Relaxed crystal structures

Na2PtHg (F-43m), relaxed in r2SCAN:
{"group": "F-43m", "cell": {"a": 6.788}, "sites": [["Hg", "4a", 0, 0, 0], ["Pt", "4c", 0.25, 0.25, 0.25], ["Na", "4b", 0.5, 0.5, 0.5], ["Na", "4d", 0.75, 0.75, 0.75]]}

Na2PtHg (Fm-3m), relaxed in r2SCAN:
{"group": "Fm-3m", "cell": {"a": 6.88}, "sites": [["Hg", "4a", 0, 0, 0], ["Pt", "4b", 0.5, 0.5, 0.5], ["Na", "8c", 0.25, 0.25, 0.25]]}

Na2PdHg (F-43m), relaxed in r2SCAN:
{"group": "F-43m", "cell": {"a": 6.836}, "sites": [["Hg", "4a", 0, 0, 0], ["Pd", "4c", 0.25, 0.25, 0.25], ["Na", "4b", 0.5, 0.5, 0.5], ["Na", "4d", 0.75, 0.75, 0.75]]}

Na3LiPd2Hg2 (I-42d), relaxed in r2SCAN:
{"group": "I-42d", "cell": {"a": 6.818, "c": 13.137}, "sites": [["Li", "4a", 0, 0, 0], ["Na", "4b", 0, 0, 0.5], ["Na", "8d", 0.2343, 0.25, 0.125], ["Pd", "8d", 0.7691, 0.25, 0.125], ["Hg", "8c", 0, 0, 0.2551]]}

Na3Pd2Hg3 (I-42d), relaxed in r2SCAN:
{"group": "I-42d", "cell": {"a": 6.795, "c": 13.809}, "sites": [["Hg", "4a", 0, 0, 0], ["Na", "4b", 0, 0, 0.5], ["Na", "8d", 0.2322, 0.25, 0.125], ["Pd", "8d", 0.7689, 0.25, 0.125], ["Hg", "8c", 0, 0, 0.2625]]}

Na3Pd3Hg2 (I-42d), relaxed in r2SCAN:
{"group": "I-42d", "cell": {"a": 6.189, "c": 15.315}, "sites": [["Pd", "4a", 0, 0, 0], ["Na", "4b", 0, 0, 0.5], ["Na", "8d", 0.2402, 0.25, 0.125], ["Hg", "8d", 0.7704, 0.25, 0.125], ["Pd", "8c", 0, 0, 0.2583]]}
